Relaxed structures from a DFT study of interstitial H in amorphous In-Ga-Zn oxide (In:Ga:Zn = 1:4:1)

They can include metastable forms and reference structures, such as a clean host or a free molecule. Learned potentials proposed many of the starting structures, and made any amorphous part.

A periodic cell (Ga48HIn12O102Zn12, charge +1), relaxed in HSE06:
175
Lattice="12.8658 0 0 0 12.8658 0 0 0 12.8658" pbc="T T T"
O 4.724 6.39 0.041
O 10.288 1.503 0.157
O 12.51 3.523 0.396
Ga 9.757 6.699 0.368
O 7.394 1.87 0.479
Ga 8.737 0.592 0.623
O 1.736 6.912 0.635
In 6.613 7.128 0.573
Zn 8.005 9.981 0.6
O 4.199 0.515 0.688
Ga 7.988 3.874 0.76
Zn 4.673 4.609 0.785
O 11.526 6.97 0.83
Ga 4.159 11.299 0.753
O 9.638 4.804 0.901
O 0.18 9.275 0.936
Ga 5.614 1.71 1.003
O 2.287 11.664 1.086
Zn 12.136 5.194 1.235
Ga 11.558 2.22 1.315
In 2.04 0.903 1.438
O 6.476 9.008 1.416
O 6.691 5.173 1.477
O 12.824 0.975 1.831
O 3.102 4.531 1.91
Ga 1.96 5.93 2.149
O 9.273 10.006 2.058
O 5.346 3.047 2.245
O 9.111 6.964 2.2
O 9.077 0.272 2.436
O 4.412 10.707 2.535
Ga 12.525 9.58 2.605
O 11.775 11.336 2.626
O 8.142 3.365 2.655
O 6.03 0.64 2.848
O 10.957 3.005 2.849
O 0.394 5.292 2.799
Ga 9.94 11.532 2.753
Ga 5.663 9.389 2.977
Zn 2.545 10.892 3.036
O 2.472 2.093 3.073
In 9.5 5.015 3.064
Ga 9.583 8.463 3.053
H 5.509 1.373 3.248
O 2.888 7.184 3.183
Ga 3.786 3.39 3.259
Ga 6.533 4.309 3.305
Ga 12.82 12.691 3.271
O 1.226 9.671 3.545
O 1.731 12.571 3.641
O 11.259 8.803 3.679
O 5.671 7.737 3.837
In 8.176 1.601 3.89
O 4.837 4.804 4.033
O 6.535 10.661 4.083
Ga 4.296 6.512 4.153
Ga 5.691 12.265 4.237
O 7.619 5.553 4.286
Ga 11.36 2.26 4.471
Ga 1.998 8.247 4.485
O 8.362 8.637 4.466
Ga 2.827 0.957 4.582
O 4.377 2.039 4.632
O 10.67 5.622 4.582
O 9.505 11.431 4.553
O 11.805 0.434 4.651
O 0.403 7.443 4.785
O 6.934 3.083 4.927
In 12.799 5.404 4.856
Ga 7.249 7.232 5.01
Ga 8.075 10.364 5.031
O 4.034 12.294 5.035
O 9.704 2.061 5.232
O 6.877 0.421 5.323
O 12.559 3.273 5.339
O 3.308 9.327 5.266
Ga 12.013 8.7 5.485
Ga 10.957 11.899 5.638
O 3.451 6.843 5.749
Ga 5.783 1.966 5.816
O 12.162 10.569 5.8
O 1.785 4.822 5.924
Zn 7.714 4.488 6.102
O 1.988 1.526 6.186
Ga 3.471 10.943 6.197
Ga 1.155 3.198 6.435
Ga 10.227 6.032 6.371
O 8.466 6.739 6.544
O 6.146 7.603 6.467
O 10.629 8.052 6.507
Ga 4.438 8.299 6.558
O 1.764 11.511 6.642
O 8.066 10.598 6.818
O 11.996 5.789 6.903
Ga 9.762 2.547 7.05
O 9.442 4.341 6.971
O 0.474 8.615 6.997
O 4.822 10.091 7.106
O 10.2 12.542 7.137
Zn 8.05 12.686 7.067
Ga 2.729 5.913 7.246
Zn 9.105 8.829 7.262
Ga 1.905 0.283 7.543
O 5.177 2.222 7.48
O 6.461 5.01 7.491
Ga 0.501 10.366 7.462
O 8.262 1.688 7.655
Ga 7.158 6.739 7.913
Ga 12.73 7.135 7.899
O 11.247 2.005 7.983
O 3.536 4.434 8.068
O 3.819 7.509 8.115
O 6.409 12.509 8.184
O 0.947 3.247 8.28
O 3.536 12.554 8.251
Ga 5.34 3.934 8.419
In 6.438 10.425 8.374
O 7.629 8.624 8.53
Ga 11.45 12.837 8.455
O 1.434 6.378 8.553
O 12.05 10.933 8.61
O 0.494 0.369 8.673
Ga 5.056 0.836 8.798
O 1.918 9.99 8.935
Ga 12.11 3.225 9.033
Ga 2.529 3.47 9.265
O 11.716 7.697 9.348
Ga 3.011 8.54 9.362
Ga 7.977 1.69 9.455
O 3.5 1.984 9.632
O 11.178 4.691 9.586
O 7.884 6.356 9.588
Ga 3.1 11.306 9.571
O 6.361 2.553 9.674
O 4.323 9.935 9.865
O 9.267 2.801 10.138
O 5.16 4.789 10.142
O 10.933 0.075 10.227
In 9.002 4.805 10.293
In 11.914 9.704 10.303
O 8.145 0.219 10.516
Zn 1.668 6.112 10.52
Ga 11.555 6.258 10.475
O 6.917 10.436 10.46
O 5.219 0.148 10.591
In 8.235 8.316 10.564
O 9.842 9.784 10.635
O 12.485 2.301 10.684
In 0.389 0.209 10.788
Zn 4.939 6.524 10.831
O 3.131 7.366 10.779
O 1.947 4.162 10.866
Zn 9.54 11.664 10.882
O 2.4 12.186 11.012
Zn 10.534 1.772 11.117
Ga 6.04 3.57 11.175
O 0.632 8.759 11.331
Ga 6.74 12.126 11.251
O 9.946 6.368 11.358
O 6.095 8.041 11.353
Ga 5.293 9.711 11.445
In 3.632 1.139 11.52
O 0.076 6.071 11.602
O 12.622 11.354 11.626
Ga 0.767 3.212 11.877
O 7.558 4.318 11.87
O 1.69 1.616 12.33
O 4.903 2.873 12.445
In 1.387 10.418 12.47
O 3.581 9.678 12.611
O 5.693 11.187 12.586
O 8.425 8.005 12.692
O 8.379 11.813 12.699
Ga 0.168 7.644 12.797
Zn 3.288 7.74 12.777

A periodic cell (Ga48HIn12O102Zn12, charge +1), relaxed in r2SCAN:
175
Lattice="12.8658 0 0 0 12.8658 0 0 0 12.8658" pbc="T T T"
O 10.285 1.552 0.101
O 4.715 6.378 0.094
O 12.515 3.532 0.415
Ga 9.739 6.707 0.354
O 7.401 1.868 0.459
Ga 8.761 0.605 0.61
O 1.736 6.852 0.592
In 6.619 7.125 0.633
Zn 7.97 10.004 0.608
Ga 7.998 3.838 0.736
O 4.191 0.497 0.784
Zn 4.69 4.551 0.795
O 11.51 6.972 0.827
Ga 4.154 11.328 0.782
O 9.646 4.806 0.858
O 0.22 9.235 0.948
O 2.262 11.649 1.12
Ga 5.701 1.559 1.266
Ga 11.539 2.221 1.305
Zn 12.097 5.19 1.25
O 6.451 9.03 1.431
In 2.021 0.904 1.46
O 6.708 5.147 1.46
O 12.795 0.969 1.839
O 3.114 4.514 1.933
O 9.27 10 2.04
Ga 1.963 5.91 2.136
O 9.08 6.952 2.195
O 5.352 3.049 2.287
O 9.285 0.31 2.379
O 8.161 3.35 2.629
Ga 12.549 9.546 2.613
O 4.436 10.79 2.587
O 11.807 11.299 2.627
O 6.378 0.492 2.697
Ga 9.974 11.511 2.736
O 10.979 3.061 2.835
O 0.386 5.29 2.79
Ga 9.573 8.455 3.043
Ga 5.651 9.396 3.006
O 2.462 2.094 3.09
In 9.515 4.987 3.053
O 2.891 7.197 3.149
Zn 2.539 10.896 3.061
Ga 3.797 3.387 3.302
Ga 6.541 4.292 3.297
Ga 12.808 12.679 3.283
O 1.234 9.666 3.581
O 11.254 8.788 3.674
O 1.714 12.567 3.681
In 8.119 1.514 3.777
O 5.685 7.718 3.815
Ga 5.677 12.288 4.011
O 4.86 4.822 4.061
Ga 4.293 6.515 4.13
O 6.488 10.633 4.143
O 7.634 5.54 4.286
Ga 11.325 2.252 4.449
Ga 2.02 8.23 4.504
O 8.371 8.641 4.476
O 9.487 11.438 4.537
Ga 2.81 0.972 4.596
O 10.667 5.647 4.582
O 11.797 0.434 4.665
O 4.252 2.183 4.787
In 12.793 5.396 4.845
O 0.406 7.434 4.769
O 6.952 3.075 4.905
Ga 7.257 7.226 4.994
Ga 8.052 10.374 5.038
O 4.071 12.364 4.995
O 9.655 2.046 5.177
O 3.362 9.358 5.216
O 6.846 0.366 5.291
O 12.535 3.26 5.338
Ga 12.018 8.698 5.471
Ga 10.935 11.898 5.64
Ga 5.816 1.893 5.67
O 3.406 6.88 5.723
O 12.159 10.573 5.793
O 1.79 4.808 5.936
Zn 7.714 4.471 6.082
Ga 3.522 10.984 6.142
O 2.021 1.545 6.258
Ga 10.226 6.032 6.377
O 6.141 7.615 6.449
Ga 1.115 3.194 6.453
O 8.468 6.749 6.549
O 10.645 8.06 6.524
Ga 4.438 8.325 6.547
O 1.796 11.509 6.629
O 8.058 10.633 6.833
O 12.001 5.775 6.913
Ga 9.737 2.527 6.998
O 9.434 4.335 6.966
O 0.509 8.609 6.976
Zn 8.013 12.694 7.007
H 4.118 2.371 7.075
O 4.813 10.113 7.127
O 10.175 12.56 7.137
Ga 2.73 5.914 7.237
Zn 9.12 8.848 7.265
O 5.032 2.193 7.368
Ga 0.513 10.365 7.441
O 6.455 5.023 7.471
Ga 1.894 0.257 7.574
O 8.181 1.714 7.571
Ga 7.149 6.778 7.902
Ga 12.743 7.136 7.89
O 11.232 2.008 7.953
O 3.554 4.389 8.056
O 3.841 7.493 8.105
O 6.385 12.58 8.203
O 0.93 3.278 8.303
O 3.534 12.552 8.296
In 6.435 10.46 8.397
Ga 11.45 12.841 8.446
Ga 5.364 4.069 8.52
O 7.641 8.645 8.527
O 1.451 6.378 8.563
O 12.053 10.941 8.583
O 0.488 0.385 8.699
Ga 5.024 0.81 8.909
O 1.904 9.973 8.949
Ga 12.071 3.241 9.02
Ga 2.512 3.472 9.294
O 11.715 7.71 9.326
Ga 7.933 1.669 9.383
Ga 3.019 8.521 9.363
O 3.506 1.98 9.648
O 6.28 2.559 9.582
O 11.131 4.708 9.57
O 7.797 6.352 9.595
Ga 3.078 11.287 9.605
O 4.326 9.93 9.88
O 9.229 2.792 10.04
O 10.936 0.087 10.222
O 5.137 4.791 10.233
In 8.973 4.808 10.253
In 11.927 9.711 10.293
O 8.144 0.232 10.482
Zn 1.668 6.128 10.549
Ga 11.528 6.275 10.457
O 6.919 10.455 10.482
In 8.236 8.315 10.578
O 9.844 9.8 10.613
O 5.243 0.171 10.684
O 12.457 2.338 10.679
In 0.383 0.231 10.829
O 3.143 7.362 10.796
Zn 9.538 11.672 10.833
O 1.969 4.176 10.896
Zn 4.959 6.534 10.906
Zn 10.49 1.796 11.066
O 2.412 12.181 11.057
Ga 6.022 3.498 11.212
O 9.901 6.421 11.318
O 0.641 8.733 11.322
Ga 6.778 12.135 11.325
O 6.096 8.049 11.384
Ga 5.29 9.718 11.475
In 3.658 1.184 11.611
O 0.048 6.043 11.583
O 12.618 11.343 11.633
O 7.562 4.266 11.832
Ga 0.745 3.24 11.879
O 1.661 1.618 12.328
O 4.902 2.827 12.49
In 1.401 10.406 12.472
O 3.585 9.671 12.649
O 5.699 11.181 12.627
O 8.421 8.039 12.715
O 8.361 11.828 12.677
Ga 0.165 7.62 12.79
Zn 3.294 7.738 12.818

A periodic cell (Ga48HIn12O102Zn12, charge +1), relaxed in HSE06:
175
Lattice="12.8658 0 0 0 12.8658 0 0 0 12.8658" pbc="T T T"
O 10.291 1.531 0.107
O 4.716 6.391 0.094
O 12.51 3.526 0.399
Ga 9.748 6.699 0.365
O 7.403 1.873 0.479
Ga 8.756 0.606 0.613
O 1.731 6.885 0.63
In 6.615 7.13 0.616
Zn 7.982 9.996 0.613
Ga 7.987 3.848 0.747
O 4.206 0.493 0.767
Zn 4.684 4.557 0.796
O 11.519 6.958 0.827
Ga 4.155 11.319 0.767
O 9.628 4.811 0.881
O 0.194 9.252 0.948
O 2.266 11.659 1.101
Ga 5.701 1.56 1.271
Ga 11.546 2.215 1.299
Zn 12.12 5.183 1.259
In 2.03 0.899 1.44
O 6.469 9.014 1.44
O 6.706 5.165 1.459
O 12.812 0.97 1.826
O 3.109 4.516 1.935
O 9.276 10.005 2.047
Ga 1.969 5.914 2.15
O 9.102 6.968 2.202
O 5.355 3.057 2.278
O 9.254 0.304 2.385
O 8.155 3.369 2.641
Ga 12.538 9.562 2.615
O 4.422 10.751 2.559
O 11.8 11.313 2.632
O 6.366 0.515 2.718
Ga 9.97 11.521 2.74
O 10.978 3.041 2.826
O 0.398 5.291 2.805
Ga 5.655 9.398 3
Zn 2.531 10.903 3.035
O 2.497 2.066 3.063
In 9.495 5.011 3.055
Ga 9.576 8.467 3.057
O 2.888 7.184 3.181
Ga 3.803 3.381 3.289
Ga 6.537 4.305 3.296
Ga 12.809 12.693 3.271
O 1.236 9.662 3.559
O 11.257 8.796 3.681
O 1.708 12.564 3.678
In 8.114 1.536 3.776
O 5.671 7.737 3.84
O 4.855 4.824 4.042
Ga 5.692 12.306 4.034
O 6.492 10.649 4.123
Ga 4.298 6.516 4.152
O 7.621 5.558 4.281
Ga 11.316 2.254 4.443
Ga 2.006 8.239 4.492
O 8.363 8.649 4.479
O 9.495 11.429 4.538
Ga 2.814 0.961 4.582
O 10.666 5.633 4.572
O 11.795 0.437 4.65
O 4.245 2.181 4.787
In 12.789 5.399 4.85
O 0.406 7.437 4.789
O 6.947 3.086 4.906
Ga 7.249 7.237 5.003
Ga 8.05 10.382 5.029
O 4.068 12.344 4.98
O 9.651 2.034 5.176
O 6.844 0.388 5.296
O 12.525 3.26 5.331
O 3.337 9.326 5.25
Ga 12.014 8.699 5.484
Ga 10.945 11.899 5.628
Ga 5.809 1.912 5.666
O 3.441 6.843 5.753
O 12.161 10.572 5.801
O 1.775 4.797 5.94
Zn 7.709 4.486 6.084
Ga 3.521 10.965 6.134
O 2.003 1.53 6.234
Ga 1.103 3.182 6.441
Ga 10.222 6.028 6.362
O 8.466 6.738 6.54
O 6.147 7.613 6.469
O 10.631 8.059 6.513
Ga 4.437 8.307 6.566
O 1.803 11.49 6.636
O 8.051 10.634 6.822
O 9.439 4.328 6.939
O 11.992 5.784 6.9
Ga 9.74 2.527 6.994
O 0.486 8.607 6.994
Zn 8.009 12.703 7.016
H 4.133 2.384 7.085
O 4.816 10.106 7.121
O 10.189 12.55 7.128
Ga 2.724 5.895 7.237
Zn 9.12 8.862 7.264
O 5.043 2.197 7.368
O 6.468 5.028 7.494
Ga 0.51 10.358 7.452
Ga 1.886 0.248 7.551
O 8.203 1.709 7.596
Ga 7.174 6.777 7.907
Ga 12.737 7.126 7.895
O 11.224 2.007 7.96
O 3.561 4.385 8.065
O 3.817 7.504 8.12
O 6.373 12.569 8.197
O 0.933 3.245 8.292
O 3.519 12.567 8.296
In 6.438 10.459 8.378
Ga 11.443 12.826 8.446
Ga 5.369 4.076 8.532
O 1.438 6.346 8.549
O 7.646 8.65 8.529
O 12.052 10.925 8.595
O 0.481 0.362 8.678
Ga 5.021 0.804 8.904
Ga 12.08 3.223 9.024
O 1.901 9.982 8.956
Ga 2.51 3.459 9.283
O 11.725 7.694 9.34
Ga 7.942 1.687 9.401
Ga 3.02 8.541 9.372
O 6.29 2.574 9.584
O 11.155 4.691 9.586
O 7.855 6.364 9.591
Ga 3.068 11.301 9.6
O 3.527 1.992 9.652
O 4.311 9.945 9.88
O 9.232 2.803 10.072
O 10.929 0.076 10.214
O 5.158 4.806 10.235
In 8.986 4.811 10.287
In 11.918 9.704 10.297
O 8.133 0.236 10.48
Zn 1.666 6.12 10.529
Ga 11.543 6.26 10.47
O 6.907 10.46 10.456
In 8.231 8.321 10.573
O 9.841 9.791 10.619
O 5.244 0.18 10.678
O 12.477 2.306 10.677
In 0.394 0.22 10.8
O 3.128 7.371 10.794
Zn 9.533 11.671 10.846
O 1.95 4.164 10.874
Zn 4.938 6.544 10.911
O 2.408 12.209 11.039
Zn 10.499 1.781 11.07
Ga 6.025 3.505 11.211
O 9.929 6.386 11.343
O 0.62 8.752 11.339
Ga 6.771 12.132 11.306
O 6.094 8.06 11.377
Ga 5.285 9.723 11.458
In 3.67 1.191 11.606
O 0.067 6.061 11.591
O 12.628 11.353 11.617
O 7.563 4.262 11.84
Ga 0.754 3.22 11.877
O 1.691 1.628 12.333
O 4.906 2.835 12.482
In 1.379 10.411 12.482
O 3.569 9.683 12.632
O 5.697 11.172 12.609
O 8.417 8.011 12.7
O 8.357 11.832 12.674
Ga 0.163 7.627 12.8
Zn 3.284 7.745 12.812

A periodic cell (Ga48HIn12O102Zn12, charge +1), relaxed in r2SCAN:
175
Lattice="12.8658 0 0 0 12.8658 0 0 0 12.8658" pbc="T T T"
O 4.693 6.34 0.046
O 10.297 1.554 0.108
O 12.527 3.53 0.41
Ga 9.741 6.695 0.365
O 7.442 1.899 0.48
In 6.586 7.149 0.528
Ga 8.776 0.595 0.594
O 1.735 6.861 0.615
Zn 7.972 10.002 0.603
Ga 8.045 3.817 0.703
Zn 4.589 4.526 0.708
O 4.21 0.503 0.773
O 11.515 6.979 0.829
Ga 4.167 11.326 0.773
O 9.67 4.768 0.894
O 0.218 9.251 0.942
O 2.28 11.647 1.107
Ga 5.705 1.6 1.237
Zn 12.115 5.199 1.223
Ga 11.545 2.235 1.312
O 6.772 5.192 1.365
O 6.447 9.022 1.416
In 2.021 0.894 1.455
O 12.796 0.986 1.851
O 3.135 4.551 1.987
O 9.271 9.994 2.037
Ga 1.949 5.923 2.161
O 9.11 6.933 2.2
O 5.37 3.107 2.255
O 9.274 0.304 2.372
Ga 12.545 9.561 2.608
O 4.441 10.796 2.582
O 11.806 11.314 2.63
O 6.367 0.516 2.674
O 8.092 3.36 2.716
Ga 9.972 11.508 2.731
O 10.945 3.059 2.838
O 0.372 5.286 2.793
Ga 9.578 8.447 3.037
Ga 5.659 9.402 2.995
Zn 2.539 10.903 3.046
O 2.481 2.099 3.065
Ga 6.545 4.474 3.092
In 9.537 4.967 3.076
O 2.884 7.2 3.173
Ga 3.828 3.366 3.301
Ga 12.796 12.702 3.295
O 1.233 9.679 3.572
In 8.08 1.484 3.748
O 11.251 8.802 3.674
O 1.71 12.576 3.661
O 5.681 7.718 3.804
Ga 5.668 12.317 4
O 4.916 4.83 4.075
Ga 4.287 6.526 4.149
O 6.496 10.662 4.12
O 7.624 5.537 4.261
Ga 11.28 2.273 4.465
Ga 2.004 8.249 4.505
O 8.366 8.637 4.463
O 9.475 11.447 4.528
Ga 2.807 0.98 4.586
O 10.665 5.645 4.609
O 11.748 0.454 4.654
O 4.289 2.138 4.749
O 0.396 7.444 4.766
In 12.795 5.4 4.856
Ga 7.259 7.223 4.988
Ga 8.05 10.37 5.026
O 4.077 12.365 5.001
H 5.902 3.864 5.13
O 9.572 2.118 5.164
O 6.671 3.25 5.236
O 3.352 9.35 5.222
O 6.846 0.443 5.271
O 12.503 3.27 5.35
Ga 12.005 8.704 5.475
Ga 10.924 11.896 5.632
O 3.422 6.864 5.743
O 12.153 10.582 5.779
Ga 5.688 1.789 5.897
O 1.782 4.811 5.924
Ga 3.519 10.983 6.144
O 1.935 1.513 6.191
Zn 7.792 4.569 6.208
Ga 1.121 3.188 6.436
Ga 10.246 6.052 6.402
O 6.15 7.624 6.438
O 8.446 6.678 6.538
O 10.611 8.068 6.516
Ga 4.442 8.322 6.552
O 1.794 11.514 6.612
O 8.072 10.623 6.819
O 12.019 5.804 6.922
Ga 9.745 2.514 7.02
O 9.499 4.332 7.038
O 0.486 8.626 6.971
Zn 8.037 12.681 7.045
O 4.817 10.108 7.108
O 10.181 12.566 7.131
Ga 2.735 5.906 7.249
Zn 9.121 8.891 7.279
Ga 0.519 10.382 7.437
O 5.1 2.184 7.541
O 6.423 5.043 7.527
Ga 1.918 0.277 7.553
O 8.219 1.689 7.612
O 11.259 1.996 7.941
Ga 7.124 6.781 7.918
Ga 12.752 7.158 7.907
O 3.529 4.428 8.082
O 3.868 7.502 8.118
O 6.394 12.528 8.172
O 0.938 3.275 8.287
O 3.541 12.541 8.271
Ga 5.334 3.919 8.445
In 6.421 10.443 8.396
Ga 11.466 12.845 8.438
O 7.633 8.643 8.511
O 1.467 6.432 8.568
O 12.045 10.938 8.571
O 0.51 0.366 8.687
Ga 5.038 0.827 8.862
O 1.903 9.979 8.938
Ga 12.089 3.238 9.011
Ga 2.526 3.456 9.283
O 11.709 7.713 9.338
Ga 7.97 1.67 9.424
Ga 3 8.515 9.351
O 11.166 4.711 9.568
O 7.86 6.376 9.586
Ga 3.094 11.291 9.587
O 3.467 1.956 9.685
O 6.355 2.529 9.684
O 4.328 9.921 9.866
O 9.287 2.785 10.053
O 10.951 0.083 10.214
O 5.137 4.745 10.181
In 8.998 4.801 10.227
In 11.94 9.716 10.289
O 8.159 0.199 10.481
Zn 1.67 6.11 10.541
Ga 11.541 6.273 10.472
O 6.928 10.419 10.486
O 5.233 0.126 10.634
In 8.247 8.325 10.565
O 9.854 9.798 10.598
O 12.483 2.327 10.668
In 0.411 0.223 10.812
Zn 4.929 6.493 10.825
O 3.136 7.36 10.787
Zn 9.556 11.669 10.827
O 1.969 4.173 10.889
Zn 10.539 1.79 11.077
O 2.422 12.151 11.059
Ga 6.049 3.529 11.209
O 9.922 6.382 11.347
O 0.654 8.736 11.32
Ga 6.773 12.116 11.293
O 6.075 8.019 11.354
Ga 5.281 9.703 11.462
In 3.677 1.157 11.599
O 0.062 6.053 11.597
O 12.624 11.345 11.627
O 7.599 4.29 11.82
Ga 0.762 3.224 11.874
O 1.673 1.604 12.33
O 4.926 2.827 12.492
In 1.415 10.409 12.457
O 3.599 9.656 12.646
O 5.702 11.173 12.61
O 8.427 8.039 12.7
O 8.366 11.821 12.681
Ga 0.17 7.632 12.793
Zn 3.286 7.723 12.793

A periodic cell (Ga48HIn12O102Zn12, charge +1), relaxed in HSE06:
175
Lattice="12.8658 0 0 0 12.8658 0 0 0 12.8658" pbc="T T T"
O 4.698 6.353 0.049
O 10.305 1.531 0.112
O 12.522 3.524 0.394
Ga 9.751 6.685 0.376
O 7.447 1.906 0.502
In 6.586 7.153 0.515
Ga 8.773 0.595 0.595
O 1.732 6.894 0.65
Zn 7.988 9.993 0.606
Ga 8.032 3.825 0.715
Zn 4.586 4.532 0.711
O 4.226 0.498 0.754
O 11.525 6.965 0.829
Ga 4.169 11.317 0.757
O 9.651 4.768 0.919
O 0.191 9.268 0.94
O 2.283 11.658 1.088
Ga 5.704 1.602 1.239
Zn 12.142 5.193 1.232
Ga 11.549 2.229 1.305
In 2.027 0.89 1.434
O 6.768 5.206 1.37
O 6.467 9.008 1.421
O 12.811 0.988 1.839
O 3.13 4.547 1.986
O 9.281 9.995 2.042
O 5.373 3.112 2.249
Ga 1.957 5.925 2.171
O 9.132 6.944 2.204
O 9.25 0.294 2.374
Ga 12.537 9.572 2.61
O 4.426 10.755 2.55
O 11.802 11.325 2.634
O 6.36 0.534 2.689
O 8.084 3.372 2.735
Ga 9.971 11.512 2.733
O 10.942 3.039 2.83
O 0.387 5.287 2.806
O 2.516 2.069 3.038
Ga 9.583 8.454 3.049
Ga 5.665 9.406 2.987
Zn 2.535 10.911 3.021
Ga 6.541 4.486 3.093
In 9.52 4.983 3.078
O 2.883 7.184 3.201
Ga 3.834 3.359 3.289
Ga 12.799 12.712 3.283
O 1.239 9.673 3.545
In 8.083 1.494 3.739
O 11.256 8.807 3.68
O 1.705 12.573 3.656
O 5.67 7.74 3.826
Ga 5.686 12.342 4.024
O 4.912 4.833 4.059
O 6.5 10.682 4.101
Ga 4.294 6.53 4.168
O 7.613 5.558 4.254
Ga 11.274 2.271 4.459
Ga 1.992 8.256 4.49
O 8.357 8.646 4.462
O 9.483 11.439 4.527
O 11.749 0.454 4.641
Ga 2.809 0.97 4.573
O 10.669 5.634 4.594
O 4.278 2.138 4.752
O 0.398 7.448 4.786
In 12.794 5.403 4.859
Ga 7.251 7.236 4.996
Ga 8.047 10.379 5.016
O 4.074 12.345 4.981
H 5.88 3.893 5.121
O 9.572 2.095 5.161
O 6.647 3.284 5.239
O 6.842 0.477 5.272
O 12.497 3.267 5.341
O 3.329 9.318 5.251
Ga 12.001 8.704 5.489
Ga 10.934 11.896 5.622
O 3.456 6.828 5.771
O 12.155 10.579 5.789
Ga 5.681 1.821 5.896
O 1.769 4.798 5.926
Ga 3.517 10.963 6.131
O 1.927 1.501 6.172
Zn 7.779 4.584 6.216
Ga 1.11 3.175 6.425
Ga 10.242 6.049 6.381
O 8.445 6.673 6.53
O 6.154 7.62 6.455
O 10.596 8.068 6.505
Ga 4.439 8.304 6.57
O 1.802 11.495 6.62
O 8.065 10.625 6.806
O 12.007 5.814 6.906
Ga 9.748 2.513 7.013
O 9.502 4.324 6.998
O 0.461 8.623 6.993
O 4.817 10.101 7.101
O 10.193 12.553 7.123
Zn 8.037 12.688 7.057
Ga 2.726 5.886 7.248
Zn 9.121 8.905 7.279
Ga 0.518 10.374 7.45
Ga 1.908 0.266 7.531
O 5.119 2.191 7.549
O 8.241 1.684 7.636
O 6.44 5.05 7.563
O 11.25 1.994 7.947
Ga 7.149 6.783 7.926
Ga 12.745 7.144 7.913
O 3.534 4.426 8.092
O 3.842 7.514 8.131
O 6.385 12.519 8.167
O 0.941 3.242 8.277
O 3.525 12.559 8.273
In 6.421 10.443 8.375
Ga 11.458 12.831 8.439
Ga 5.339 3.925 8.46
O 7.632 8.65 8.511
O 1.451 6.392 8.552
O 12.046 10.925 8.584
O 0.501 0.346 8.666
Ga 5.035 0.824 8.855
O 1.904 9.989 8.946
Ga 12.098 3.22 9.013
Ga 2.523 3.444 9.274
Ga 7.979 1.687 9.443
O 11.72 7.695 9.355
Ga 3.008 8.54 9.362
O 11.188 4.693 9.581
O 7.923 6.395 9.583
Ga 3.086 11.307 9.584
O 3.487 1.97 9.694
O 6.366 2.543 9.69
O 4.317 9.94 9.865
O 9.287 2.799 10.085
O 10.943 0.075 10.207
O 5.149 4.756 10.189
In 9.007 4.805 10.265
In 11.93 9.709 10.293
O 8.149 0.204 10.484
Zn 1.67 6.105 10.52
Ga 11.556 6.254 10.485
O 6.918 10.422 10.461
O 5.234 0.135 10.626
In 8.238 8.341 10.56
O 9.851 9.792 10.602
O 12.499 2.297 10.666
In 0.419 0.212 10.784
Zn 4.91 6.501 10.831
O 3.122 7.37 10.786
Zn 9.551 11.669 10.843
O 1.948 4.163 10.869
O 2.415 12.176 11.044
Zn 10.547 1.778 11.08
Ga 6.05 3.533 11.211
O 0.634 8.757 11.336
Ga 6.764 12.112 11.273
O 9.954 6.336 11.379
O 6.072 8.029 11.35
Ga 5.275 9.708 11.449
In 3.688 1.163 11.594
O 0.083 6.071 11.604
O 12.629 11.356 11.612
O 7.594 4.29 11.832
Ga 0.769 3.205 11.871
O 1.7 1.614 12.334
O 4.933 2.832 12.492
In 1.391 10.417 12.466
O 3.584 9.669 12.629
O 5.701 11.166 12.591
O 8.426 8.011 12.683
O 8.366 11.823 12.679
Ga 0.169 7.64 12.801
Zn 3.279 7.73 12.787
